Relaxed surfaces of CuInSnS4 (Imma)

Miller indices refer to the conventional cell with roughly a = 7.4 Å, b = 7.4 Å, c = 10.5 Å. A slab's termination, or an adsorbate's site, needn't be the most stable one. Unless it was free, the lattice is the bulk crystal's, which may come from another functional.

A (110) slab (8 Cu, 8 In, 32 S and 8 Sn atoms), relaxed in r2SCAN with the first 26 atoms held:
56
Lattice="7.4378 0 0 0.0185 14.8756 0 0 0 24.865" pbc="T T F"
S 1.772 1.869 11.146
S 5.571 1.868 11.145
Sn 7.423 3.699 11.117
S 1.836 5.53 11.089
S 5.635 5.53 11.088
In 7.427 7.418 11.117
S 1.782 9.306 11.146
S 5.581 9.306 11.145
Sn 7.432 11.137 11.117
S 1.846 12.968 11.089
S 5.645 12.968 11.088
In 7.437 14.856 11.117
Cu 3.768 5.487 12.433
Cu 3.777 12.925 12.433
S 7.379 0.04 13.719
In 1.832 1.83 13.748
Sn 5.551 1.83 13.748
S 7.384 3.679 13.72
S 7.389 7.478 13.719
In 1.841 9.268 13.748
Sn 5.56 9.268 13.748
S 7.394 11.117 13.72
S 3.723 3.62 13.777
S 3.727 7.419 13.776
S 3.732 11.057 13.777
S 3.736 14.856 13.776
Cu 0.307 1.774 8.163
S 3.679 3.83 8.173
S 3.672 11.142 8.164
S 3.674 7.453 8.288
S 0.069 14.574 8.325
S 3.706 14.768 8.291
S 0.04 7.199 8.4
S 0.046 3.828 8.504
S 0.038 11.242 8.536
Sn 2.016 5.645 8.625
In 5.431 5.656 8.571
Sn 2.024 12.932 8.623
In 5.444 12.902 8.573
Cu 3.581 1.912 9.621
Cu 3.637 9.364 9.72
Cu 7.341 5.664 15.203
Cu 7.333 13.052 15.173
Sn 3.695 7.355 16.248
Sn 3.676 14.554 16.23
In 3.698 3.947 16.278
S 5.506 9.217 16.323
In 3.702 11.124 16.304
S 5.405 1.78 16.354
S 2.151 1.77 16.527
S 2.005 9.208 16.466
S 1.867 5.617 16.581
S 1.855 12.954 16.565
Cu 0.049 1.59 16.693
S 5.494 5.635 16.704
S 5.49 12.969 16.689

A (101) slab (8 Cu, 8 In, 32 S and 8 Sn atoms), relaxed in r2SCAN:
56
Lattice="7.4378 0 0 0.0302 12.8652 0 0 0 26.5098" pbc="T T F"
Sn 5.509 1.059 7.082
S 1.798 5.375 8.625
S 3.688 8.538 8.566
S 7.429 8.503 8.624
S 3.724 2.058 8.731
S 7.323 2.059 8.676
Cu 1.802 3.192 8.67
S 5.617 5.324 8.742
S 5.539 11.857 8.725
Cu 5.562 9.63 8.771
S 1.919 11.841 8.811
In 3.69 6.436 10.022
Sn 0.019 6.428 10.075
In 1.877 9.584 10.054
In 5.569 3.252 10.247
In 0.039 12.83 10.273
Sn 3.69 12.827 10.309
S 1.831 7.472 11.611
S 5.53 1.046 11.68
S 7.413 4.339 11.75
S 3.747 4.351 11.73
S 5.589 7.469 11.694
S 0.075 10.693 11.744
S 1.858 1.029 11.804
S 3.702 10.706 11.764
Cu 1.894 3.266 12.535
Cu 5.638 9.633 12.594
Sn 5.553 5.424 13.206
Sn 1.848 11.686 13.304
Cu 1.762 7.476 13.916
Cu 5.477 0.977 13.975
S 5.512 3.214 14.706
S 3.699 6.403 14.746
S 1.841 3.197 14.83
S 7.325 6.416 14.765
S 1.812 9.64 14.815
S 3.654 12.758 14.78
S 7.426 12.77 14.76
S 5.57 9.637 14.899
Sn 3.711 4.282 16.201
In 7.362 4.279 16.237
In 1.802 0.992 16.263
Sn 7.382 10.681 16.435
In 5.523 7.525 16.456
In 3.711 10.673 16.488
S 5.482 5.268 17.698
Cu 1.839 7.479 17.739
Cu 5.568 1.052 17.84
S 0.048 2.184 17.834
S 3.647 2.186 17.779
S 1.862 5.252 17.785
S 1.784 11.785 17.767
S 3.713 8.571 17.944
S 7.41 8.606 17.885
S 5.603 11.734 17.884
Sn 1.861 3.185 19.428

A (110) slab (4 Cu, 4 In, 16 S and 4 Sn atoms), relaxed in r2SCAN with the first 14 atoms held:
28
Lattice="7.4378 0 0 -0.0093 7.4378 0 0 0 23.5783" pbc="T T F"
Cu 5.522 3.638 9.801
S 1.905 1.829 11.089
S 5.567 1.77 11.146
S 1.901 5.628 11.088
S 5.563 5.569 11.145
In 0.01 7.418 11.117
Sn 3.729 7.418 11.117
Cu 1.946 3.761 12.433
In 5.606 1.83 13.748
Sn 5.601 5.549 13.748
S 3.75 7.38 13.72
S 7.388 7.379 13.719
S 0.015 3.718 13.776
S 3.814 3.718 13.777
Cu 5.686 0.177 8.16
S 3.709 3.679 8.188
S 0.348 0.025 8.252
S 0.024 3.681 8.292
S 3.607 0.021 8.483
Sn 1.876 2.066 8.63
In 1.88 5.372 8.596
Cu 1.705 7.335 15.32
Sn 0.119 3.676 16.256
In 3.676 3.687 16.314
S 5.647 5.485 16.295
S 5.654 2.009 16.431
S 1.851 1.884 16.568
S 1.837 5.444 16.705

A (121) slab (8 Cu, 8 In, 32 S and 8 Sn atoms), relaxed in r2SCAN with the first 19 atoms held:
56
Lattice="7.4378 0 0 -3.6853 12.3534 0 0 0 27.0151" pbc="T T F"
Cu 3.777 8.891 11.537
S -0.044 6.707 11.932
S 1.837 0.542 11.998
S 5.476 0.541 12
S 3.732 6.629 11.958
Sn 3.689 2.21 12.753
S 1.901 3.878 13.507
S 5.54 3.878 13.508
S -0.04 10.144 13.549
S 3.736 10.066 13.575
Cu -0.085 7.882 13.97
In 3.693 5.574 14.338
Sn -1.868 11.751 14.338
In 1.851 11.751 14.338
Cu 0.034 3.267 14.705
S -0.011 1.005 15.126
S 3.65 1.082 15.1
S -1.952 7.27 15.168
S 1.847 7.271 15.167
S 5.723 2.795 6.861
S 3.626 9.16 7.069
S 0.008 9.129 7.331
In -0.421 4.331 8.066
Cu 3.535 7.226 8.184
In -1.962 10.585 8.153
Sn 1.988 10.625 8.235
S 0.004 0 8.644
Cu 4.576 2.124 8.626
S 1.623 6.074 8.685
S 0.128 12.318 8.698
S 5.465 6.256 8.868
Sn -0.051 7.842 9.545
S 3.794 3.328 10.398
S -0.031 3.375 10.404
S 1.833 9.443 10.436
S -1.781 9.502 10.44
Cu -0.085 1.012 10.713
In 1.838 5.029 11.12
In -0.003 11.252 11.147
Sn 5.571 5.027 11.218
Sn 3.638 8.91 15.938
S 0.021 4.506 16.61
S -1.96 10.581 16.676
S 1.912 10.636 16.746
S 3.722 4.545 16.864
Cu 3.728 2.264 17.156
Cu -0.032 9.588 17.24
In 7.402 0.086 17.487
In -1.862 6.265 17.463
Sn 1.797 6.162 17.699
S 3.645 7.801 18.288
S 1.98 1.364 18.433
S -0.049 7.714 18.407
S 5.777 1.735 18.576
Sn 0.36 3.128 18.628
S 1.36 4.879 19.875

A (211) slab (8 Cu, 8 In, 32 S and 8 Sn atoms), relaxed in r2SCAN with the first 19 atoms held:
56
Lattice="7.4378 0 0 3.7247 12.3177 0 0 0 27.0584" pbc="T T F"
Cu 1.828 3.843 11.588
S 5.644 6.193 11.901
S 0.024 0.021 11.97
S 3.823 0.022 11.971
S 1.868 6.163 11.978
In 9.34 10.62 12.752
S 5.649 2.759 13.525
S 3.694 8.9 13.532
S 7.493 8.901 13.533
S 1.872 2.729 13.602
Cu 5.689 5.079 13.915
In 3.763 1.099 14.34
Sn 7.482 1.099 14.34
Sn 9.344 7.257 14.34
Cu 5.562 9.436 14.766
S 3.758 5.614 15.148
S 7.557 5.615 15.149
S 9.378 11.786 15.079
S 5.602 11.756 15.155
S 1.917 3.838 7.031
S 5.551 3.706 7.209
Sn 5.641 8.49 7.914
In 7.579 2.373 8.093
Cu 1.92 5.752 8.149
Sn 3.591 2.396 8.18
S 1.904 0.561 8.477
S 5.525 0.726 8.723
S 3.833 6.775 8.76
S 7.452 6.761 8.79
Cu 8.903 11.074 9.33
In 5.615 5.053 9.491
S 5.659 9.51 10.3
S 3.762 3.384 10.449
S 7.392 3.362 10.408
S 9.29 9.342 10.441
Cu 5.693 11.984 10.616
Sn 5.628 1.689 11.219
In 3.806 7.79 11.193
Sn 7.435 7.796 11.215
In 1.934 3.941 16.003
S 3.673 2.185 16.739
S 7.537 2.18 16.674
S 9.348 8.35 16.733
S 5.615 8.323 16.799
Cu 9.513 10.666 17.125
Cu 5.629 3.168 17.302
Sn 1.962 0.358 17.469
In 7.395 6.575 17.474
Sn 3.764 6.665 17.717
S 1.858 5.105 18.304
S 5.591 5.077 18.397
S 7.581 11.371 18.428
S 3.864 11.366 18.522
In 5.753 9.761 18.89
S 3.551 7.777 19.951
S 5.5 8.07 20.584

A (011) slab (4 Cu, 4 In, 16 S and 4 Sn atoms), relaxed in r2SCAN with the first 11 atoms held:
28
Lattice="7.4378 0 0 -3.6945 6.4553 0 0 0 25.6548" pbc="T T F"
S 0.028 2.093 11.677
S 3.69 2.173 11.693
S -1.858 5.391 11.678
S 1.941 5.391 11.677
Cu 0.073 4.271 12.421
In 7.427 0.006 13.233
Cu 3.649 2.197 14.046
S 1.782 1.076 14.79
S 5.581 1.077 14.789
S 0.033 4.294 14.774
S 3.694 4.375 14.79
In 3.696 2.17 6.711
S 3.668 0.086 8.685
S 1.899 3.212 8.716
S 5.491 3.229 8.685
S -3.662 6.436 8.749
Cu -0.022 4.325 8.807
Sn 1.853 1.074 10.18
In 5.573 1.081 10.157
Sn 3.732 4.314 10.18
Sn -0.01 2.175 16.33
Sn 1.851 5.384 16.33
In -1.832 5.375 16.364
Cu 3.739 2.145 17.487
S 7.385 0.03 17.715
S -1.794 3.21 17.796
S 1.835 3.249 17.753
S 0.066 6.418 17.796

A (001) slab (4 Cu, 4 In, 16 S and 4 Sn atoms), relaxed in r2SCAN with the first 14 atoms held:
28
Lattice="7.4227 0 0 0 7.4621 0 0 0 23.457" pbc="T T F"
S 5.567 1.825 9.741
S 5.567 5.638 9.741
In 0 0 9.811
In 3.711 0 9.811
S 1.856 1.825 9.881
S 1.856 5.638 9.881
Cu 5.567 3.731 11.031
Sn 1.856 1.866 12.439
S 0.039 3.731 12.426
S 3.672 3.731 12.426
Sn 1.856 5.597 12.439
S 0.039 0 12.452
S 3.672 0 12.452
Cu 5.567 0 13.847
S 3.793 3.731 6.969
S 7.341 3.731 6.969
S 3.851 0 7.093
S 7.283 0 7.093
Sn 5.567 1.926 7.298
Sn 5.567 5.536 7.298
Cu 1.856 3.731 8.446
In 3.953 3.731 14.965
In 7.181 3.731 14.965
S 1.856 2.08 15.055
S 1.856 5.382 15.055
Cu 1.856 0 15.409
S 5.567 1.863 15.361
S 5.567 5.599 15.361

A (103) slab (16 Cu, 16 In, 64 S and 16 Sn atoms), relaxed in r2SCAN:
112
Lattice="12.9107 0 0 -4.2675 14.2188 0 0 0 27.027" pbc="T T F"
Sn 7.386 11.905 7.102
S 8.65 2.353 7.724
S 7.461 6.361 7.712
S 0.714 6.057 7.806
S 6.277 9.695 7.819
S -1.296 13.143 7.78
S 5.254 13.142 7.823
S 1.966 2.528 8.019
S -0.153 9.636 8.086
Sn 8.377 4.457 8.751
In 1.183 0.269 8.936
In 0.003 3.923 8.923
Cu 2.576 6.6 8.927
In -1.081 7.376 8.931
Sn 4.526 11.049 8.892
In -2.098 11.08 8.949
Cu 0.537 13.709 8.916
Cu 9.668 0.959 9.144
Cu 7.496 8.084 9.141
S 5.291 1.6 9.393
S 4.19 5.15 9.4
S 8.558 12.264 9.432
S 3.138 8.763 9.479
S 2.135 12.171 9.48
S 11.861 1.605 9.564
S 10.666 5.128 9.607
S 9.694 8.742 9.574
Sn 3.29 2.931 10.164
Sn 1.038 9.983 10.3
S 7.586 4.227 11.113
S 8.617 0.591 11.172
S 2.139 0.712 11.238
S 1.077 4.149 11.23
S 6.427 7.797 11.177
S 5.341 11.279 11.202
S -0.043 7.765 11.252
S -1.059 11.257 11.265
Cu 7.565 11.965 11.479
In 6.423 1.913 11.647
In 5.308 5.499 11.662
Cu 9.76 4.86 11.754
In 4.228 8.994 11.91
In 3.182 12.587 11.904
Sn -0.007 1.955 11.972
Sn -2.184 9.012 11.994
Cu -1.041 13.273 12.446
S 4.346 3.241 12.516
Cu 1.024 6.094 12.524
S 2.124 10.323 12.607
S 3.227 6.765 12.724
S 8.601 10.292 12.729
S 1.137 13.921 12.704
S 7.538 13.932 12.724
S 10.794 3.168 12.858
S 9.661 6.84 12.864
Sn 9.66 0.959 13.506
Sn 7.486 8.062 13.521
S 7.485 2.181 14.162
S 6.352 5.853 14.169
S 1.008 2.256 14.303
S -1.169 9.318 14.323
S 5.341 9.307 14.303
S 4.278 12.948 14.298
S -2.156 12.917 14.42
Cu 3.212 2.927 14.503
S -0.11 5.78 14.511
Cu 1.009 9.967 14.581
Sn 6.419 0.009 15.033
In 0.008 0.027 15.117
Sn 4.242 7.066 15.055
In 9.697 10.653 15.123
Cu 7.386 4.161 15.273
In 11.838 3.522 15.365
In 10.723 7.108 15.38
Cu 5.314 11.274 15.548
S 10.72 1.224 15.85
S 4.278 1.256 15.775
S 3.158 4.872 15.797
S 2.097 8.309 15.789
S 1.027 11.983 15.762
S 7.537 11.961 15.825
S 9.56 4.794 15.913
S 8.529 8.43 15.855
Sn -1.07 13.257 16.727
Sn 0.946 6.09 16.863
S 6.48 3.893 17.42
S 1.097 0.258 17.548
S 7.452 0.279 17.453
S 5.285 7.416 17.463
S -2.167 11.069 17.547
S 0.046 3.871 17.627
S -1.056 7.421 17.634
S 4.32 10.975 17.594
Cu 9.65 0.937 17.886
Cu 7.478 8.062 17.882
In 5.316 1.645 18.096
Cu 1.659 2.421 18.1
In 4.232 5.098 18.104
In 3.052 8.752 18.091
Cu -0.569 9.53 18.111
In 2.066 12.159 18.078
Sn 8.352 12.191 18.135
Sn 8.769 4.564 18.276
S 0.121 13.604 18.941
S 2.27 6.493 19.008
S 3.521 2.964 19.221
S 1.264 10.097 19.247
S 7.625 10.097 19.204
S 6.601 13.545 19.208
S 9.685 2.66 19.315
S 8.496 6.668 19.303
Sn 5.493 11.335 19.925

A (110) slab (8 Cu, 8 In, 32 S and 8 Sn atoms), relaxed in r2SCAN:
56
Lattice="7.4378 0 0 0.0185 14.8756 0 0 0 24.9228" pbc="T T F"
S 7.369 0.053 7.028
S 3.744 3.476 7.141
S 7.377 3.585 7.11
S 3.737 0.023 7.297
In 1.766 1.8 7.392
Sn 5.638 1.807 7.487
Cu 7.384 4.964 8.849
Cu 7.394 13.678 8.879
S 1.942 9.233 9.52
S 5.546 9.238 9.638
In 3.653 3.735 9.731
S 1.868 5.617 9.841
S 5.422 5.624 9.797
S 5.458 12.973 9.847
Sn 3.68 14.816 9.825
S 1.895 1.794 9.932
S 1.871 12.973 9.863
S 5.512 1.798 9.973
In 3.731 10.963 10.009
Sn 3.735 7.612 10.069
Cu 0.092 9.168 10.96
Cu 0.025 1.736 11.234
S 3.653 3.765 12.389
Sn 1.816 5.516 12.442
In 5.539 5.524 12.437
S 7.437 7.334 12.376
S 7.443 11.087 12.363
S 3.664 14.792 12.442
S 7.417 3.704 12.481
S 3.644 11.162 12.547
Sn 1.828 12.98 12.481
In 5.542 12.972 12.485
S 7.428 14.731 12.534
S 3.639 7.409 12.56
Cu 3.6 1.885 13.688
Cu 3.551 9.328 13.962
S 5.55 1.822 14.95
In 7.35 7.533 14.914
Sn 7.346 10.884 14.854
S 1.73 1.826 14.991
Sn 7.401 3.68 15.098
S 1.772 5.523 15.06
S 5.623 5.523 15.075
S 1.776 12.879 15.082
S 5.66 12.872 15.126
In 7.428 14.761 15.192
S 5.535 9.258 15.285
S 1.702 9.263 15.403
Cu 3.687 4.818 16.044
Cu 3.697 13.532 16.074
Sn 5.425 1.813 17.436
In 1.859 1.82 17.531
S 7.326 3.598 17.626
S 3.685 0.036 17.812
S 7.319 0.144 17.782
S 3.694 3.567 17.894

A (001) slab (8 Cu, 8 In, 32 S and 8 Sn atoms), relaxed in r2SCAN:
56
Lattice="7.4621 0 0 0 14.8454 0 0 0 24.8778" pbc="T T F"
S 3.731 7.526 7.1
S 3.731 11.03 7.1
S 0 7.566 7.157
S 0 10.99 7.157
Sn 1.913 9.278 7.47
Sn 5.549 9.278 7.47
Cu 3.731 6.24 8.918
Cu 3.731 12.316 8.918
S 1.842 1.856 9.483
S 5.62 1.856 9.483
In 0 7.35 9.808
In 0 11.207 9.808
S 1.804 5.528 9.853
S 5.659 5.528 9.853
S 1.802 9.278 9.922
S 5.66 9.278 9.922
S 1.804 13.029 9.853
S 5.659 13.029 9.853
In 0 0.236 9.953
In 0 3.475 9.953
Cu 3.731 1.856 10.883
Cu 3.731 9.278 11.147
S 3.731 3.717 12.351
Sn 1.866 5.527 12.439
Sn 5.597 5.527 12.439
S 0 7.338 12.449
S 3.731 7.338 12.429
S 0 11.219 12.449
S 3.731 11.219 12.429
Sn 1.866 13.03 12.439
Sn 5.597 13.03 12.439
S 3.731 14.84 12.351
S 0 3.717 12.527
S 0 14.84 12.527
Cu 0 9.278 13.731
Cu 0 1.856 13.995
In 3.731 0.236 14.925
In 3.731 3.475 14.925
S 1.928 5.528 15.025
S 5.535 5.528 15.025
S 1.929 9.278 14.955
S 5.533 9.278 14.955
S 1.928 13.029 15.025
S 5.535 13.029 15.025
In 3.731 7.35 15.069
In 3.731 11.207 15.069
S 1.889 1.856 15.395
S 5.573 1.856 15.395
Cu 0 6.24 15.96
Cu 0 12.316 15.96
Sn 1.818 9.278 17.408
Sn 5.644 9.278 17.408
S 3.731 7.566 17.721
S 3.731 10.99 17.721
S 0 7.526 17.778
S 0 11.03 17.778
